Relaxed structures from a DFT study of Mo on Al's site in a stack of amorphous Al2O3 between Mo(110) electrodes

They can include metastable forms and reference structures, such as a clean host or a free molecule. Learned potentials proposed many of the starting structures, and made any amorphous part.

A periodic cell (Al65Mo81O99, net moment 2 μB), relaxed in HSE06:
245
Lattice="10.3305 0 0 -0.961 10.8722 0 0.2817 -0.5914 27.2371" pbc="T T T"
Mo 8.753 4.188 0.046
Mo 5.83 7.618 0.004
Mo 3.242 8.23 0.037
Mo 8.326 9.542 0.04
Mo 1.267 0.736 0.066
Mo 8.953 1.393 0.093
Mo 3.65 2.813 0.096
Mo 6.096 4.953 0.119
Mo 0.836 6.15 0.093
Mo 8.562 6.848 0.103
Mo 5.466 10.513 0.068
Mo 7.042 8.637 2.142
Mo 7.785 0.493 2.196
Mo 5.112 1.175 2.195
Mo 2.498 1.822 2.164
Mo -0.127 2.508 2.211
Mo 7.529 3.16 2.212
Mo 4.895 3.886 2.175
Mo 2.275 4.534 2.2
Mo -0.332 5.166 2.196
Mo 7.313 5.932 2.215
Mo 4.639 6.596 2.214
Mo 2.007 7.224 2.179
Mo -0.621 7.916 2.213
Mo 4.386 9.323 2.163
Mo 1.778 9.97 2.167
Mo -0.84 10.637 2.209
Mo 3.93 0.134 4.392
Mo 1.309 0.771 4.431
Mo 8.978 1.468 4.424
Mo 6.338 2.166 4.402
Mo 3.685 2.836 4.425
Mo 1.06 3.481 4.38
Mo 8.743 4.196 4.42
Mo 6.095 4.874 4.42
Mo 3.454 5.539 4.402
Mo 0.821 6.223 4.401
Mo 8.495 6.92 4.373
Mo 5.839 7.612 4.411
Mo 3.206 8.291 4.418
Mo 0.594 8.939 4.414
Mo 8.25 9.638 4.432
Mo 5.612 10.315 4.402
Mo 5.155 1.118 6.625
Mo -0.13 2.501 6.628
Mo 7.573 3.196 6.633
Mo 2.267 4.567 6.637
Mo -0.361 5.179 6.55
Mo 7.276 5.878 6.601
Mo 4.67 6.621 6.598
Mo 2.016 7.243 6.638
Mo -0.603 7.928 6.615
Mo 7.034 8.641 6.614
Mo 4.395 9.302 6.628
Mo -0.86 10.655 6.615
Mo 7.788 0.479 6.653
Mo 2.499 1.827 6.655
Mo 4.913 3.845 6.672
Mo 1.771 9.952 6.662
Mo 8.555 6.863 8.592
Mo 3.383 5.446 8.716
Mo 5.785 7.563 8.704
Mo 0.54 8.99 8.748
Mo 3.898 0.113 8.79
Mo 9.161 1.465 8.754
Mo 3.734 2.782 8.784
Mo 0.952 3.624 8.833
Mo 8.801 4.223 8.814
Mo 5.99 4.934 8.831
Mo 3.217 8.146 8.803
Mo 1.366 0.719 8.873
Mo 6.263 2.106 8.897
Mo 0.677 6.293 8.923
Mo 8.258 9.622 8.921
Mo 5.645 10.4 8.877
O 7.193 3.721 9.926
O 9.791 3.04 10.237
O 2.692 4.05 10.185
O 1.314 7.673 10.383
O 4.388 7.764 10.701
O 3.985 -0.193 11.009
Al 7.827 0.544 10.985
O 1.17 1.009 10.977
Al 8.306 7.745 10.981
Al 4.958 1.436 11.12
Al 4.44 9.529 11.104
Al 9.464 10.436 11.098
O 5.531 4.994 11.16
Al 5.356 6.625 11.604
Al 6.917 3.985 11.686
Al 2.528 0.373 11.937
O 3.432 2 11.894
O 7.943 2.214 11.858
Al 2.573 3.486 11.852
O 6.961 7.27 12.028
Al 9.555 3.204 12.122
O 8.528 4.716 12.108
Al 0.798 8.032 12.055
O 0.487 9.74 12.139
O 9.066 -0.079 12.268
O 9.521 7.323 12.347
O 0.939 3.671 12.518
O 5.838 1.064 12.73
O 4.036 9.403 12.9
O 6.256 3.543 13.342
Al 8.977 5.894 13.311
O 4.91 6.921 13.335
O 3.223 4.216 13.367
O 1.841 7.608 13.508
Al 7.342 2.096 13.562
O 2.979 0.242 13.718
Al 4.778 0.127 13.758
Al 6.622 7.408 13.777
Al 3.595 7.991 13.808
O 9.016 2.878 13.951
Al 7.884 10.391 13.956
Al 4.734 3.765 14.236
Al 1.556 4.353 14.161
O 0.128 5.607 14.241
O 7.034 8.955 14.257
O 7.617 6.1 14.462
O 7.697 0.728 14.665
O 10.407 -0.269 14.883
Al 1.86 -0.07 15.038
Al 1.143 6.831 15.038
O 4.539 2.308 15.174
O 0.999 3.159 15.275
O 4.324 10.465 15.326
O 5.144 5.128 15.351
O 2.364 5.614 15.407
Al 9.531 3.244 15.635
O 3.756 7.886 15.583
O 1.577 9.381 15.863
Al 6.829 5.318 16.038
Al 6.857 -0.001 16.097
Al 3.906 6.159 16.065
O 7.868 3.811 16.186
O 2.029 1.175 16.271
Al 3.708 1.681 16.55
Al 9.838 -0.03 16.563
O 0.367 7.104 16.643
Al 3.414 9.503 16.59
O 7.361 10.031 16.705
O 6.782 6.954 16.815
O 9.72 1.732 16.851
Al 1.359 2.761 17.064
O 0.106 4.139 17.219
O 6.637 1.329 17.259
Al 0.743 8.7 17.366
O 4.157 0.299 17.522
Al 6.961 3.018 17.602
O 5.112 9.618 17.553
O -0.443 9.962 17.64
O 3.12 2.976 17.669
O 6.1 4.542 17.69
O 4.061 6.291 17.811
Al 0.16 5.738 17.863
Mo 6.662 8.466 17.859
O 2.517 8.658 18.011
Al 5.598 0.413 18.624
Al 9.568 1.996 18.614
Al 2.949 7.117 18.847
O 8.23 3.087 18.912
O 0.89 2.389 19.022
Al 5.396 5.572 18.954
O 9.214 5.925 19.019
O 1.511 6.108 18.971
O 5.421 2.236 19.261
Al 3.851 3.034 19.288
O 0.399 8.44 19.256
O 7.907 8.681 19.332
O 9.418 0.456 19.385
O 5.746 7.296 19.452
Al 9.535 9.814 19.511
Al 2.114 9.608 19.617
Al 8.287 4.674 19.713
O 3.912 4.727 19.858
O 3.673 10.301 19.914
O 1.795 -0.122 20.025
O 6.834 0.391 19.978
O 6.628 4.939 20.168
Al 0.83 7.044 20.38
O 2.524 8.02 20.45
Al 1.506 1.553 20.475
O 3.145 2.183 20.706
Al 6.9 7.917 20.675
Al 8.425 -0.009 20.816
Al 6.375 1.908 20.878
O 9.091 4.482 21.335
O 9.032 9.966 21.343
Al 4.722 10.102 21.331
O 6.41 9.435 21.419
O 8.096 1.75 21.541
Al 3.187 5.024 21.481
O -0.395 7.452 21.611
O 5.573 3.273 21.711
O 1.876 6.145 21.687
O 7.337 6.625 21.84
Al 6.118 5.002 21.917
O 0.522 1.987 21.96
Al 9.296 2.884 22.146
O 4.565 5.907 22.132
O 5.352 0.839 22.151
Al 8.991 6.091 22.156
Al 4.119 2.414 22.307
Al 2.717 7.69 22.371
O 3.986 8.923 22.437
O 2.904 3.752 22.646
Al -0.419 9.093 22.675
O 1.264 8.325 23.412
O 1.398 -0.276 23.533
Al 0.677 1.313 23.705
O 6.149 4.747 23.743
O 8.424 8.858 23.718
O 9.212 3.468 23.793
O 8.904 6.112 23.893
Al 4.801 6.001 23.979
O 5.905 7.417 23.986
O 5.781 10.24 23.996
Al 5.496 0.707 24.102
O 9.284 0.941 24.071
O 4.368 2.161 24.06
O 3.346 7.161 24.073
Al 7.639 7.32 24.248
Al 4.65 8.788 24.197
Al 7.502 10.268 24.305
Al 2.367 3.956 24.372
O 1.155 5.32 24.472
O 6.72 1.973 24.7
O 1.449 2.501 24.735
O 3.351 10.211 24.674
Al 1.553 9.803 24.774
Al 5.486 3.427 24.873
O 3.919 4.692 24.925
Al 9.737 4.846 24.933
Al 1.689 7.038 24.916
Al 8.454 2.351 25.026
O 7.774 7.429 26.016
O 4.986 8.424 26.026
O 7.526 10.141 26.05
Mo 4.176 -0.36 27.146
Mo 1.283 2.813 27.096
Mo 3.781 4.989 27.143
Mo 6.577 1.681 27.207
Mo 0.901 8.401 27.158

A periodic cell (Al65Mo81O99, net moment 3 μB), relaxed in HSE06:
245
Lattice="10.3305 0 0 -0.961 10.8722 0 0.2817 -0.5914 27.2371" pbc="T T T"
Mo 8.748 4.188 0.037
Mo 5.829 7.621 0.007
Mo 3.238 8.225 0.041
Mo 8.324 9.54 0.041
Mo 1.265 0.736 0.072
Mo 8.949 1.399 0.096
Mo 3.644 2.811 0.103
Mo 6.09 4.956 0.127
Mo 0.831 6.145 0.096
Mo 8.556 6.847 0.105
Mo 5.466 10.516 0.073
Mo 7.038 8.637 2.147
Mo 7.78 0.496 2.202
Mo 5.108 1.177 2.203
Mo 2.493 1.822 2.17
Mo -0.134 2.511 2.216
Mo 7.524 3.164 2.216
Mo 4.892 3.889 2.184
Mo 2.271 4.535 2.208
Mo -0.337 5.168 2.2
Mo 7.311 5.932 2.22
Mo 4.636 6.598 2.225
Mo 2.005 7.224 2.186
Mo -0.623 7.917 2.22
Mo 4.383 9.324 2.17
Mo 1.775 9.97 2.174
Mo -0.845 10.638 2.214
Mo 3.928 0.133 4.4
Mo 1.305 0.771 4.44
Mo 8.972 1.47 4.428
Mo 6.335 2.167 4.41
Mo 3.681 2.837 4.434
Mo 1.055 3.485 4.388
Mo 8.737 4.202 4.434
Mo 6.089 4.877 4.431
Mo 3.45 5.542 4.415
Mo 0.816 6.226 4.415
Mo 8.489 6.922 4.386
Mo 5.838 7.611 4.425
Mo 3.203 8.291 4.432
Mo 0.59 8.937 4.424
Mo 8.245 9.639 4.443
Mo 5.609 10.314 4.411
Mo 5.155 1.119 6.627
Mo -0.134 2.502 6.639
Mo 7.569 3.2 6.642
Mo 2.264 4.569 6.649
Mo -0.37 5.188 6.57
Mo 7.274 5.891 6.635
Mo 4.667 6.626 6.623
Mo -0.615 7.929 6.639
Mo 7.025 8.643 6.634
Mo 4.398 9.295 6.646
Mo -0.865 10.655 6.617
Mo 7.786 0.477 6.664
Mo 2.496 1.827 6.658
Mo 4.91 3.851 6.677
Mo 2.012 7.242 6.658
Mo 1.769 9.946 6.676
Mo 8.545 6.88 8.645
Mo 3.385 5.443 8.739
Mo 3.895 0.115 8.794
Mo 9.163 1.466 8.755
Mo 3.738 2.77 8.789
Mo 0.948 3.631 8.837
Mo 8.793 4.228 8.83
Mo 5.768 7.562 8.754
Mo 0.529 8.996 8.755
Mo 1.36 0.715 8.88
Mo 6.273 2.12 8.892
Mo 5.988 4.947 8.856
Mo 0.674 6.289 8.924
Mo 3.213 8.124 8.854
Mo 8.241 9.603 8.945
Mo 5.644 10.418 8.89
O 7.18 3.718 9.951
O 9.795 3.044 10.227
O 2.687 4.017 10.178
O 1.353 7.691 10.35
O 4.487 7.777 10.773
O 3.985 -0.227 10.961
Al 7.822 0.546 11.017
O 1.182 1.008 10.966
Al 4.965 1.408 11.099
Al 8.222 7.735 11.118
Al 9.463 10.439 11.102
O 5.568 5.082 11.175
Al 4.474 9.543 11.182
Al 6.938 4.052 11.707
O 7.983 2.207 11.845
Al 2.548 3.437 11.845
Al 5.392 6.666 11.811
Al 2.539 0.334 11.924
O 3.446 1.966 11.872
Al 0.825 8.02 12.046
Al 9.568 3.209 12.142
O 8.56 4.729 12.13
O 0.486 9.723 12.084
O 9.067 -0.1 12.265
O 6.989 7.225 12.263
O 9.557 7.313 12.32
O 0.939 3.67 12.516
O 5.858 1.061 12.671
O 4.049 9.494 12.93
O 6.263 3.511 13.304
O 3.237 4.152 13.324
Al 9.031 5.919 13.343
Al 7.378 2.091 13.548
O 4.875 6.936 13.514
O 1.877 7.656 13.469
O 2.931 0.226 13.691
Al 3.585 8.105 13.845
Al 4.745 0.324 13.851
O 9.035 2.858 13.945
Al 7.887 10.39 13.968
Al 4.708 3.613 14.165
Al 1.609 4.405 14.178
O 0.233 5.678 14.225
Al 6.575 7.347 14.234
O 7.134 8.93 14.292
O 7.665 0.712 14.641
O 7.736 5.993 14.56
O 10.395 -0.226 14.883
Al 1.834 -0.045 15.032
O 4.513 2.033 14.965
Al 1.32 6.865 15.064
O 1.002 3.204 15.27
O 4.312 10.424 15.32
O 5.102 4.792 15.386
O 2.512 5.609 15.363
Al 9.525 3.209 15.641
O 3.54 7.913 15.606
O 1.527 9.429 15.879
Al 6.772 5.2 15.957
Al 4.175 6.233 15.998
Al 6.841 -0.042 16.096
O 6.042 6.979 16.088
O 2.041 1.211 16.245
O 7.832 3.699 16.167
Al 3.734 1.634 16.513
Al 9.822 -0.03 16.57
O 0.436 7.099 16.641
Al 3.395 9.497 16.599
O 7.357 10.034 16.694
O 9.722 1.727 16.841
Al 1.412 2.8 17.033
O 6.578 1.328 17.221
O 0.1 4.121 17.244
Al 0.726 8.713 17.36
O 4.128 0.289 17.543
O 5.077 9.613 17.529
O 3.205 2.981 17.599
Al 6.94 3.004 17.64
O 6.264 4.674 17.718
O -0.455 9.973 17.651
Al 0.115 5.748 17.834
O 4.05 6.255 17.813
Mo 6.662 8.387 17.784
O 2.489 8.654 18.017
Al 5.621 0.353 18.588
Al 9.622 2.049 18.591
O 9.035 5.96 18.818
Al 2.882 7.072 18.773
O 8.239 3.079 18.92
O 0.966 2.407 18.985
Al 5.374 5.58 18.973
O 1.433 6.081 19.01
O 5.472 2.305 19.216
Al 3.858 3.021 19.26
O 0.387 8.436 19.266
O 9.482 0.533 19.421
O 5.82 7.273 19.415
O 7.906 8.788 19.355
Al 9.52 9.817 19.51
Al 8.229 4.706 19.64
Al 2.125 9.601 19.606
O 3.894 4.71 19.859
O 3.683 10.297 19.915
O 1.808 -0.138 20.037
O 6.838 0.414 19.96
O 6.596 4.92 20.2
Al 1.514 1.54 20.447
Al 0.864 7.085 20.412
O 2.536 8.003 20.44
Al 6.932 7.962 20.639
O 3.168 2.161 20.684
Al 8.429 -0.008 20.778
Al 6.393 1.936 20.849
O 9.109 4.527 21.261
Al 4.726 10.109 21.327
O 6.404 9.453 21.429
O 9.035 9.997 21.369
O 8.093 1.772 21.539
Al 3.176 5.019 21.476
O -0.39 7.465 21.617
O 5.569 3.266 21.728
O 1.88 6.154 21.721
O 7.331 6.658 21.834
O 0.53 2.011 21.938
Al 6.104 5.002 21.925
Al 9.302 2.921 22.083
O 4.55 5.906 22.143
Al 8.978 6.106 22.13
O 5.354 0.839 22.153
Al 4.119 2.4 22.29
Al 2.739 7.689 22.37
O 3.986 8.936 22.448
O 2.894 3.738 22.634
Al -0.425 9.112 22.672
O 1.27 8.335 23.429
O 1.401 -0.258 23.54
Al 0.668 1.333 23.675
O 9.212 3.477 23.75
O 8.431 8.863 23.733
O 6.143 4.753 23.755
O 8.9 6.112 23.876
Al 4.794 6.005 23.984
O 5.901 7.418 24
O 5.781 10.245 24.017
Al 5.497 0.712 24.082
O 9.288 0.946 24.087
O 4.359 2.16 24.056
O 3.348 7.17 24.089
Al 7.638 7.322 24.234
Al 4.652 8.793 24.202
Al 7.505 10.273 24.304
Al 2.362 3.952 24.354
O 1.154 5.322 24.487
O 6.712 1.978 24.712
O 1.435 2.507 24.738
O 3.352 10.222 24.692
Al 1.556 9.815 24.761
Al 5.471 3.425 24.864
O 3.907 4.689 24.927
Al 9.729 4.844 24.908
Al 1.682 7.047 24.902
Al 8.453 2.364 24.994
O 7.771 7.426 26.014
O 4.981 8.428 26.039
O 7.525 10.146 26.058
Mo 4.175 -0.357 27.146
Mo 1.28 2.813 27.092
Mo 3.779 4.99 27.145
Mo 6.576 1.685 27.211
Mo 0.897 8.401 27.169

A periodic cell (Al66Mo80O99), relaxed in HSE06:
245
Lattice="10.3305 0 0 -0.961 10.8722 0 0.2817 -0.5914 27.2371" pbc="T T T"
Mo 5.804 7.597 0.012
Mo 0.569 8.961 0.014
Mo 8.279 9.517 0.036
Mo 1.24 0.694 0.057
Mo 8.92 1.374 0.093
Mo 3.604 2.761 0.109
Mo 8.709 4.152 0.06
Mo 6.078 4.928 0.128
Mo 0.798 6.106 0.113
Mo 8.513 6.822 0.1
Mo 3.196 8.167 0.059
Mo 5.443 10.495 0.089
Mo 7.76 0.472 2.21
Mo 5.082 1.146 2.207
Mo 2.469 1.796 2.182
Mo -0.15 2.48 2.213
Mo 7.505 3.137 2.218
Mo 4.874 3.86 2.189
Mo 2.253 4.503 2.214
Mo -0.361 5.145 2.207
Mo 7.285 5.904 2.218
Mo 4.618 6.569 2.231
Mo 1.989 7.193 2.204
Mo -0.652 7.897 2.224
Mo 7.016 8.61 2.151
Mo 4.367 9.296 2.186
Mo 1.745 9.941 2.176
Mo -0.88 10.622 2.23
Mo 3.914 0.115 4.409
Mo 1.285 0.752 4.442
Mo 8.954 1.448 4.438
Mo 6.323 2.141 4.415
Mo 3.667 2.813 4.434
Mo 1.038 3.461 4.393
Mo 8.726 4.171 4.432
Mo 6.076 4.849 4.429
Mo 3.438 5.514 4.416
Mo 0.798 6.204 4.415
Mo 8.474 6.899 4.386
Mo 5.826 7.586 4.422
Mo 3.187 8.269 4.432
Mo 0.572 8.917 4.428
Mo 8.23 9.618 4.443
Mo 5.596 10.291 4.41
Mo 5.15 1.093 6.624
Mo 7.563 3.182 6.642
Mo 2.256 4.549 6.641
Mo -0.37 5.164 6.566
Mo 7.268 5.862 6.615
Mo 4.663 6.601 6.61
Mo 2.001 7.227 6.649
Mo -0.619 7.912 6.632
Mo 7.021 8.628 6.629
Mo 4.39 9.277 6.638
Mo -0.877 10.641 6.623
Mo 7.787 0.459 6.67
Mo 2.487 1.81 6.664
Mo -0.142 2.48 6.655
Mo 4.909 3.83 6.674
Mo 1.755 9.936 6.672
Mo 8.547 6.849 8.608
Mo 3.388 5.439 8.715
Mo 5.775 7.545 8.719
Mo 3.89 0.084 8.778
Mo 9.149 1.432 8.78
Mo 3.739 2.767 8.768
Mo 0.976 3.625 8.836
Mo 8.811 4.224 8.823
Mo 6.004 4.911 8.848
Mo 3.204 8.114 8.816
Mo 0.519 8.986 8.753
Mo 1.351 0.713 8.893
Mo 6.292 2.095 8.888
Mo 0.683 6.29 8.934
Mo 8.248 9.604 8.94
Mo 5.662 10.41 8.912
O 7.211 3.685 9.944
O 9.832 3.069 10.242
O 2.745 4.032 10.171
O 1.338 7.711 10.377
O 4.41 7.713 10.686
O 1.177 1.018 10.981
Al 4.913 1.37 11.001
Al 8.333 7.754 11.013
O 2.969 10.607 10.963
Al 4.421 9.486 11.091
Al 9.418 10.48 11.137
O 5.581 4.975 11.184
Al 7.601 0.625 11.262
Al 5.384 6.606 11.638
Al 6.992 3.991 11.708
O 3.478 1.969 11.873
Al 2.702 3.501 11.851
Al 2.536 0.361 11.952
O 8.048 2.31 11.967
O 6.981 7.272 12.031
Al 9.685 3.311 12.101
O 8.591 4.78 12.103
Al 0.829 8.072 12.065
O 0.463 9.768 12.153
O 9.029 -0.033 12.288
O 9.567 7.34 12.347
O 5.948 0.879 12.45
O 1.071 3.76 12.49
O 4.069 9.364 12.872
O 3.379 4.204 13.346
Al 9.043 5.931 13.347
O 6.357 3.529 13.373
O 4.943 6.923 13.353
O 1.87 7.657 13.511
Al 4.912 0.106 13.69
O 3.097 0.231 13.692
Al 7.665 2.376 13.743
Al 6.656 7.459 13.791
Al 3.63 7.998 13.839
O 9.258 3.091 13.993
Al 7.938 10.458 14.008
Al 1.716 4.402 14.146
O 7.031 9.039 14.169
Al 4.86 3.796 14.289
O 0.193 5.616 14.279
O 7.705 6.205 14.477
O 7.77 0.886 14.641
O 0.202 -0.157 14.803
Al 1.999 -0.062 15.046
Al 1.221 6.848 15.047
O 4.649 2.338 15.199
O 1.2 3.239 15.299
O 2.521 5.691 15.273
O 4.461 10.521 15.283
O 5.304 5.165 15.352
O 3.888 7.933 15.599
Al 9.757 3.513 15.691
O 1.77 9.417 15.882
Al 4.048 6.195 16.009
Al 6.943 0.128 16.104
O 8.016 3.979 16.143
Al 6.939 5.538 16.138
O 2.131 1.196 16.26
Al 9.996 0.139 16.492
O 7.521 10.16 16.485
Al 3.808 1.688 16.562
Al 3.611 9.534 16.629
O 0.542 7.148 16.657
O 9.868 1.894 16.843
O 6.807 7.159 16.831
Al 1.46 2.803 17.102
O 0.315 4.31 17.197
O 6.78 1.441 17.295
Al 0.912 8.748 17.363
O 4.313 0.312 17.505
Al 7.148 3.145 17.515
Al 6.935 8.751 17.501
O 5.328 9.687 17.534
O -0.299 10.03 17.475
O 3.206 2.92 17.726
O 6.249 4.624 17.742
O 4.116 6.123 17.722
Al 0.35 5.864 17.967
O 2.678 8.679 18.133
Al 9.602 2.066 18.629
Al 5.723 0.374 18.654
Al 3.284 7.128 18.845
O 8.332 3.228 18.857
O 0.909 2.53 19.042
Al 5.309 5.463 19.023
O 9.335 5.986 19.034
O 7.858 9.011 18.966
O 1.703 6.322 19.099
O 0.405 8.485 19.135
O 9.449 0.523 19.325
Al 9.591 9.891 19.289
O 5.415 2.087 19.382
Al 3.848 2.87 19.379
Al 8.322 4.785 19.713
Al 2.094 9.726 19.708
O 1.753 0.01 19.812
O 3.906 4.556 19.888
O 4.751 7.071 19.916
O 3.731 10.257 19.914
O 6.926 0.303 20.135
O 6.639 5.027 20.23
Al 7.416 10.096 20.315
Al 0.861 7.27 20.433
Al 1.395 1.582 20.463
O 3.067 2.078 20.796
Al 6.361 1.883 20.959
O 1.882 8.669 21.085
O 9.018 9.878 21.162
O 9.191 4.661 21.33
O 6.287 9.058 21.272
Al 4.796 10.076 21.297
Al 3.256 5.098 21.453
O 7.87 2.36 21.592
Al 5.587 7.458 21.556
O 5.407 3.24 21.729
O 2.061 6.331 21.651
O -0.405 7.473 21.68
O 0.439 2.037 21.955
Al 6.213 4.791 22.032
Al 9.284 3.065 22.128
O 7.167 6.506 22.115
O 5.352 0.748 22.181
O 4.705 5.876 22.205
Al 8.904 6.183 22.161
Al 3.99 2.412 22.325
O 4.178 8.623 22.345
Al 2.543 7.838 22.514
O 2.868 3.841 22.636
Al -0.516 9.116 22.55
O 1.324 -0.287 23.452
Al 0.593 1.316 23.649
O 1.205 8.287 23.718
O 8.361 8.865 23.663
O 9.214 3.497 23.841
O 6.096 4.612 23.876
O 8.927 6.144 23.921
Al 5.445 0.636 24.043
O 5.849 7.377 24.018
O 5.741 10.162 23.974
O 9.217 0.938 24.071
O 4.282 2.081 24.055
Al 4.782 5.912 24.1
O 3.342 7.135 24.146
Al 7.61 7.3 24.197
Al 2.292 3.941 24.337
Al 4.608 8.727 24.264
Al 7.458 10.257 24.287
O 1.134 5.315 24.514
O 3.297 10.11 24.529
O 1.409 2.47 24.708
O 6.645 1.882 24.758
Al 1.471 9.848 24.756
Al 5.379 3.3 24.93
Al 9.711 4.875 24.939
Al 8.39 2.341 24.985
O 3.837 4.611 24.977
Al 1.695 6.997 25.007
O 7.733 7.416 25.997
O 7.487 10.13 26.045
O 4.943 8.415 26.066
Mo 1.251 2.784 27.111
Mo 4.127 -0.411 27.186
Mo 6.534 1.642 27.207
Mo 3.738 4.954 27.165
